Relaxed structures from a DFT study of MoOCl4 adsorbed on bare β-Mo2N(001)

They can include metastable forms and reference structures, such as a clean host or a free molecule. Learned potentials proposed many of the starting structures, and made any amorphous part.

A slab (Cl4Mo65N32O), relaxed in r2SCAN+rVV10 with the first 48 atoms held:
102
Lattice="12.0144 0 0 0 12.0144 0 0 0 27" pbc="T T F"
Mo 3.004 0 5
Mo 9.011 0 5
Mo 0 3.004 5
Mo 6.007 3.004 5
Mo 3.004 6.007 5
Mo 9.011 6.007 5
Mo 0 9.011 5
Mo 6.007 9.011 5
N 4.505 1.502 5.111
N 10.513 1.502 5.111
N 1.502 4.505 5.111
N 7.509 4.505 5.111
N 4.505 7.509 5.111
N 10.513 7.509 5.111
N 1.502 10.513 5.111
N 7.509 10.513 5.111
Mo 0 0 5.221
Mo 6.007 0 5.221
Mo 3.004 3.004 5.221
Mo 9.011 3.004 5.221
Mo 0 6.007 5.221
Mo 6.007 6.007 5.221
Mo 3.004 9.011 5.221
Mo 9.011 9.011 5.221
Mo 1.502 1.502 6.975
Mo 7.509 1.502 6.975
Mo 4.505 4.505 6.975
Mo 10.513 4.505 6.975
Mo 1.502 7.509 6.975
Mo 7.509 7.509 6.975
Mo 4.505 10.513 6.975
Mo 10.513 10.513 6.975
N 3.004 0 7.085
N 9.011 0 7.085
N 0 3.004 7.085
N 6.007 3.004 7.085
N 3.004 6.007 7.085
N 9.011 6.007 7.085
N 0 9.011 7.085
N 6.007 9.011 7.085
Mo 4.505 1.502 7.196
Mo 10.513 1.502 7.196
Mo 1.502 4.505 7.196
Mo 7.509 4.505 7.196
Mo 4.505 7.509 7.196
Mo 10.513 7.509 7.196
Mo 1.502 10.513 7.196
Mo 7.509 10.513 7.196
N 1.504 1.514 9.047
N 4.518 10.515 9.047
N 7.505 1.501 9.063
Mo 2.99 3.001 9.103
N 4.505 4.501 9.063
N 10.503 4.507 9.083
N 1.506 7.523 9.078
N 7.511 7.499 9.083
N 10.526 10.517 9.078
Mo 6.004 12.001 9.104
Mo 0.037 0.021 9.178
Mo 8.989 3 9.191
Mo 6.003 5.986 9.191
Mo 12.009 6.021 9.19
Mo 3.025 9.048 9.177
Mo 9.025 9.006 9.189
Mo 3.008 0.005 9.27
Mo 6.036 3.032 9.297
Mo 11.998 3.015 9.302
Mo 2.997 6.005 9.304
Mo 9.014 6.01 9.313
Mo 6.019 8.995 9.301
Mo 11.995 8.992 9.308
Mo 9.008 12.007 9.304
Mo 4.473 1.469 11.033
Mo 10.496 1.501 10.961
Mo 1.51 4.495 10.952
Mo 7.511 4.508 10.965
Mo 4.505 7.493 10.961
Mo 10.513 7.51 10.961
Mo 7.498 10.52 10.952
Mo 1.515 1.394 11.122
Mo 7.569 1.542 11.054
Mo 10.535 4.498 11.063
Mo 4.546 4.564 11.054
Mo 1.472 7.445 11.063
Mo 7.502 7.531 11.063
Mo 1.502 10.513 11.095
Mo 4.398 10.527 11.122
Mo 10.449 10.484 11.063
N 2.99 3.062 11.191
N 6.066 12.001 11.191
N 2.991 8.912 11.275
N 11.915 12.002 11.277
N 9.023 3.037 11.392
N 6.04 6.02 11.392
N 11.991 5.997 11.395
N 9 8.988 11.394
O 4.385 1.382 13.038
Mo 3.121 0.119 13.192
Cl 1.301 1.72 13.517
Cl 1.297 10.308 13.501
Cl 4.723 10.313 13.516
Cl 3.167 0.166 15.565

A slab (Cl4Mo65N32O), relaxed in r2SCAN+rVV10 with the first 48 atoms held:
102
Lattice="12.0144 0 0 0 12.0144 0 0 0 27" pbc="T T F"
Mo 3.004 0 5
Mo 9.011 0 5
Mo 0 3.004 5
Mo 6.007 3.004 5
Mo 3.004 6.007 5
Mo 9.011 6.007 5
Mo 0 9.011 5
Mo 6.007 9.011 5
N 4.505 1.502 5.111
N 10.513 1.502 5.111
N 1.502 4.505 5.111
N 7.509 4.505 5.111
N 4.505 7.509 5.111
N 10.513 7.509 5.111
N 1.502 10.513 5.111
N 7.509 10.513 5.111
Mo 0 0 5.221
Mo 6.007 0 5.221
Mo 3.004 3.004 5.221
Mo 9.011 3.004 5.221
Mo 0 6.007 5.221
Mo 6.007 6.007 5.221
Mo 3.004 9.011 5.221
Mo 9.011 9.011 5.221
Mo 1.502 1.502 6.975
Mo 7.509 1.502 6.975
Mo 4.505 4.505 6.975
Mo 10.513 4.505 6.975
Mo 1.502 7.509 6.975
Mo 7.509 7.509 6.975
Mo 4.505 10.513 6.975
Mo 10.513 10.513 6.975
N 3.004 0 7.085
N 9.011 0 7.085
N 0 3.004 7.085
N 6.007 3.004 7.085
N 3.004 6.007 7.085
N 9.011 6.007 7.085
N 0 9.011 7.085
N 6.007 9.011 7.085
Mo 4.505 1.502 7.196
Mo 10.513 1.502 7.196
Mo 1.502 4.505 7.196
Mo 7.509 4.505 7.196
Mo 4.505 7.509 7.196
Mo 10.513 7.509 7.196
Mo 1.502 10.513 7.196
Mo 7.509 10.513 7.196
Mo 2.987 9.019 8.936
Mo 11.971 0.049 8.965
N 1.475 1.493 9.059
N 7.51 1.506 9.083
N 4.494 4.482 9.089
N 10.523 4.521 9.089
N 1.516 7.511 9.052
N 7.518 7.495 9.085
N 4.502 10.507 9.127
N 10.515 10.511 9.06
Mo 5.984 0.029 9.196
Mo 2.982 2.97 9.212
Mo 8.988 3.029 9.176
Mo 0.017 6.036 9.214
Mo 6.009 5.998 9.197
Mo 9.053 9.023 9.216
Mo 3.051 0.037 9.287
Mo 0.011 3.006 9.299
Mo 6.019 3.016 9.314
Mo 2.988 5.982 9.302
Mo 9.014 6.003 9.311
Mo 11.994 8.948 9.28
Mo 6.014 8.978 9.3
Mo 9.034 12.002 9.304
Mo 10.489 1.506 10.936
N 11.969 0.113 11.046
Mo 4.445 1.441 11.026
Mo 1.489 4.495 10.975
Mo 7.503 4.49 10.983
Mo 10.503 7.477 10.983
Mo 4.57 7.612 11.001
N 2.926 8.925 10.964
Mo 1.41 10.525 11.01
Mo 7.558 10.494 10.958
Mo 1.668 1.505 11.085
Mo 7.55 1.459 11.066
Mo 10.488 4.418 11.07
Mo 4.546 4.565 11.066
Mo 1.417 7.376 11.092
Mo 7.513 7.478 11.067
Mo 10.583 10.402 11.096
Mo 4.673 10.508 11.152
N 6.069 0.004 11.38
N 8.961 2.991 11.393
N 3.057 3.113 11.363
N 11.903 5.908 11.392
N 6.049 6.01 11.405
N 9.002 8.981 11.392
O 4.721 9.104 12.598
Mo 2.814 9.728 12.956
Cl 3.026 0.557 13.065
Cl 0.018 10.195 13.211
Cl 2.257 7.332 13.416
Cl 2.922 10.141 15.234

A slab (Cl4Mo65N32O), relaxed in r2SCAN+rVV10 with the first 48 atoms held:
102
Lattice="12.0144 0 0 0 12.0144 0 0 0 27" pbc="T T F"
Mo 3.004 0 5
Mo 9.011 0 5
Mo 0 3.004 5
Mo 6.007 3.004 5
Mo 3.004 6.007 5
Mo 9.011 6.007 5
Mo 0 9.011 5
Mo 6.007 9.011 5
N 4.505 1.502 5.111
N 10.513 1.502 5.111
N 1.502 4.505 5.111
N 7.509 4.505 5.111
N 4.505 7.509 5.111
N 10.513 7.509 5.111
N 1.502 10.513 5.111
N 7.509 10.513 5.111
Mo 0 0 5.221
Mo 6.007 0 5.221
Mo 3.004 3.004 5.221
Mo 9.011 3.004 5.221
Mo 0 6.007 5.221
Mo 6.007 6.007 5.221
Mo 3.004 9.011 5.221
Mo 9.011 9.011 5.221
Mo 1.502 1.502 6.975
Mo 7.509 1.502 6.975
Mo 4.505 4.505 6.975
Mo 10.513 4.505 6.975
Mo 1.502 7.509 6.975
Mo 7.509 7.509 6.975
Mo 4.505 10.513 6.975
Mo 10.513 10.513 6.975
N 3.004 0 7.085
N 9.011 0 7.085
N 0 3.004 7.085
N 6.007 3.004 7.085
N 3.004 6.007 7.085
N 9.011 6.007 7.085
N 0 9.011 7.085
N 6.007 9.011 7.085
Mo 4.505 1.502 7.196
Mo 10.513 1.502 7.196
Mo 1.502 4.505 7.196
Mo 7.509 4.505 7.196
Mo 4.505 7.509 7.196
Mo 10.513 7.509 7.196
Mo 1.502 10.513 7.196
Mo 7.509 10.513 7.196
Mo 0.015 11.989 9.034
Mo 6.011 0.01 9.052
N 1.495 1.503 9.053
N 7.509 1.516 9.059
N 4.504 4.506 9.086
N 10.494 4.503 9.063
Mo 12.002 6.002 9.069
N 1.507 7.502 9.057
N 7.521 7.524 9.089
N 4.511 10.503 9.059
N 10.522 10.519 9.055
Mo 3.008 2.967 9.206
Mo 8.974 3.039 9.19
Mo 6.01 6.012 9.179
Mo 3.063 8.951 9.156
Mo 9.062 9.01 9.224
Mo 3.024 0.047 9.286
Mo 0.033 3.017 9.302
Mo 6.01 3.024 9.298
Mo 2.999 6.024 9.319
Mo 8.99 6.005 9.301
Mo 5.983 9.009 9.318
Mo 11.963 8.982 9.291
Mo 8.993 11.993 9.288
Mo 10.449 1.555 10.891
Mo 1.496 4.486 10.945
Mo 7.523 10.515 10.942
Mo 4.504 1.405 11.015
Mo 7.554 1.543 11.042
Mo 7.484 4.526 10.967
Mo 10.473 4.466 11.047
Mo 4.506 7.504 10.995
Mo 10.602 7.517 11.021
Mo 1.506 10.524 11.036
N 11.828 0.126 11.11
Mo 4.5 4.521 11.066
N 0.025 5.925 11.14
Mo 7.46 7.495 11.07
Mo 1.428 7.617 11.107
Mo 10.379 10.449 11.115
Mo 4.391 10.572 11.107
N 6.089 11.99 11.114
Mo 1.61 1.578 11.151
N 3.026 8.977 11.334
N 3.073 3.046 11.39
N 8.955 3.062 11.418
N 5.989 5.994 11.394
N 8.941 8.912 11.385
O 1.266 1.278 13.06
Cl 11.989 7.899 13.147
Mo 0.713 11.529 13.056
Cl 4.179 0.027 13.152
Cl 10.427 10.907 13.555
Cl 1.515 10.56 14.959

A slab (Cl4Mo65N32O), relaxed in rev-vdW-DF2 with the first 48 atoms held:
102
Lattice="12.0456 0 0 0 12.0456 0 0 0 27.0702" pbc="T T F"
Mo 3.012 0 5.013
Mo 9.034 0 5.013
Mo 0 3.012 5.013
Mo 6.023 3.012 5.013
Mo 3.012 6.023 5.013
Mo 9.034 6.023 5.013
Mo 0 9.034 5.013
Mo 6.023 9.034 5.013
N 4.517 1.506 5.124
N 10.54 1.506 5.124
N 1.506 4.517 5.124
N 7.529 4.517 5.124
N 4.517 7.529 5.124
N 10.54 7.529 5.124
N 1.506 10.54 5.124
N 7.529 10.54 5.124
Mo 0 0 5.235
Mo 6.023 0 5.235
Mo 3.012 3.012 5.235
Mo 9.034 3.012 5.235
Mo 0 6.023 5.235
Mo 6.023 6.023 5.235
Mo 3.012 9.034 5.235
Mo 9.034 9.034 5.235
Mo 1.506 1.506 6.993
Mo 7.529 1.506 6.993
Mo 4.517 4.517 6.993
Mo 10.54 4.517 6.993
Mo 1.506 7.529 6.993
Mo 7.529 7.529 6.993
Mo 4.517 10.54 6.993
Mo 10.54 10.54 6.993
N 3.012 0 7.103
N 9.034 0 7.103
N 0 3.012 7.103
N 6.023 3.012 7.103
N 3.012 6.023 7.103
N 9.034 6.023 7.103
N 0 9.034 7.103
N 6.023 9.034 7.103
Mo 4.517 1.506 7.215
Mo 10.54 1.506 7.215
Mo 1.506 4.517 7.215
Mo 7.529 4.517 7.215
Mo 4.517 7.529 7.215
Mo 10.54 7.529 7.215
Mo 1.506 10.54 7.215
Mo 7.529 10.54 7.215
N 1.505 1.512 9.069
N 7.524 1.504 9.095
N 4.516 4.513 9.095
N 10.534 4.521 9.107
N 1.508 7.538 9.1
N 7.533 7.522 9.107
N 4.524 10.539 9.069
N 10.549 10.542 9.1
Mo 0.028 0.016 9.188
Mo 2.991 3.004 9.16
Mo 9.019 3.011 9.21
Mo 6.022 6.008 9.21
Mo 12.043 6.036 9.211
Mo 9.048 9.032 9.21
Mo 3.028 9.062 9.187
Mo 6.015 12.025 9.161
Mo 3.012 0.001 9.292
Mo 6.046 3.034 9.318
Mo 12.032 3.025 9.321
Mo 3.007 6.022 9.324
Mo 9.035 6.023 9.33
Mo 6.036 9.021 9.32
Mo 12.036 9.024 9.322
Mo 9.033 12.041 9.324
Mo 10.526 1.504 10.999
Mo 1.504 4.518 10.996
Mo 7.525 4.514 11.003
Mo 4.516 7.515 10.999
Mo 10.539 7.528 10.999
Mo 7.529 10.537 10.996
Mo 4.485 1.473 11.085
Mo 7.583 1.531 11.089
Mo 10.551 4.506 11.095
Mo 4.543 4.572 11.089
Mo 1.475 7.478 11.093
Mo 7.518 7.539 11.095
Mo 1.516 10.55 11.118
Mo 10.49 10.511 11.093
Mo 1.541 1.44 11.154
Mo 4.451 10.577 11.154
N 11.968 0.001 11.282
N 3.001 3.08 11.259
N 3.013 8.957 11.28
N 6.091 12.034 11.259
N 9.039 3.036 11.409
N 6.047 6.028 11.409
N 12.021 6.016 11.41
N 9.027 9.01 11.409
O 4.403 1.391 13.091
Mo 3.126 0.116 13.234
Cl 1.31 10.344 13.528
Cl 1.302 1.713 13.555
Cl 4.723 10.337 13.554
Cl 3.17 0.161 15.613

A slab (Cl4Mo65N32O), relaxed in vdW-DF2 with the first 48 atoms held:
102
Lattice="12.3616 0 0 0 12.3616 0 0 0 27.7803" pbc="T T F"
Mo 3.091 0 5.144
Mo 9.271 0 5.144
Mo 0 3.091 5.144
Mo 6.181 3.091 5.144
Mo 3.091 6.181 5.144
Mo 9.271 6.181 5.144
Mo 0 9.271 5.144
Mo 6.181 9.271 5.144
N 4.635 1.545 5.259
N 10.817 1.545 5.259
N 1.545 4.635 5.259
N 7.726 4.635 5.259
N 4.635 7.726 5.259
N 10.817 7.726 5.259
N 1.545 10.817 5.259
N 7.726 10.817 5.259
Mo 0 0 5.372
Mo 6.181 0 5.372
Mo 3.091 3.091 5.372
Mo 9.271 3.091 5.372
Mo 0 6.181 5.372
Mo 6.181 6.181 5.372
Mo 3.091 9.271 5.372
Mo 9.271 9.271 5.372
Mo 1.545 1.545 7.177
Mo 7.726 1.545 7.177
Mo 4.635 4.635 7.177
Mo 10.817 4.635 7.177
Mo 1.545 7.726 7.177
Mo 7.726 7.726 7.177
Mo 4.635 10.817 7.177
Mo 10.817 10.817 7.177
N 3.091 0 7.29
N 9.271 0 7.29
N 0 3.091 7.29
N 6.181 3.091 7.29
N 3.091 6.181 7.29
N 9.271 6.181 7.29
N 0 9.271 7.29
N 6.181 9.271 7.29
Mo 4.635 1.545 7.404
Mo 10.817 1.545 7.404
Mo 1.545 4.635 7.404
Mo 7.726 4.635 7.404
Mo 4.635 7.726 7.404
Mo 10.817 7.726 7.404
Mo 1.545 10.817 7.404
Mo 7.726 10.817 7.404
N 7.722 1.544 9.339
N 1.551 1.562 9.332
Mo 3.085 3.092 9.348
N 4.634 4.631 9.339
N 4.652 10.822 9.332
Mo 6.183 12.356 9.348
N 10.804 4.634 9.366
N 1.55 7.743 9.363
N 7.725 7.713 9.365
N 10.834 10.821 9.363
Mo 0.048 0.022 9.47
Mo 9.247 3.082 9.467
Mo 6.173 6.157 9.467
Mo 12.352 6.19 9.461
Mo 3.112 9.319 9.47
Mo 9.281 9.261 9.46
Mo 3.095 0.004 9.563
Mo 6.215 3.125 9.601
Mo 12.343 3.096 9.609
Mo 3.079 6.176 9.607
Mo 9.276 6.186 9.623
Mo 12.332 9.242 9.618
Mo 6.187 9.253 9.609
Mo 9.266 12.35 9.607
Mo 10.793 1.542 11.304
Mo 1.567 4.615 11.288
Mo 7.73 4.64 11.312
Mo 4.632 7.703 11.304
Mo 10.818 7.727 11.307
Mo 7.705 10.838 11.287
Mo 4.603 1.513 11.354
Mo 7.8 1.609 11.392
Mo 10.846 4.625 11.407
Mo 4.699 4.709 11.392
Mo 1.505 7.638 11.405
Mo 7.716 7.755 11.407
Mo 1.535 10.807 11.449
Mo 10.728 10.776 11.405
Mo 1.529 1.395 11.467
N 3.076 3.145 11.472
Mo 4.485 10.799 11.467
N 6.235 12.347 11.472
N 3.056 9.142 11.619
N 12.232 12.328 11.619
N 9.29 3.133 11.729
N 6.224 6.2 11.729
N 12.332 6.161 11.725
N 9.252 9.241 11.724
O 4.494 1.403 13.425
Mo 3.22 0.129 13.653
Cl 1.333 1.775 13.928
Cl 1.307 10.578 13.924
Cl 4.865 10.605 13.928
Cl 3.219 0.128 16.074
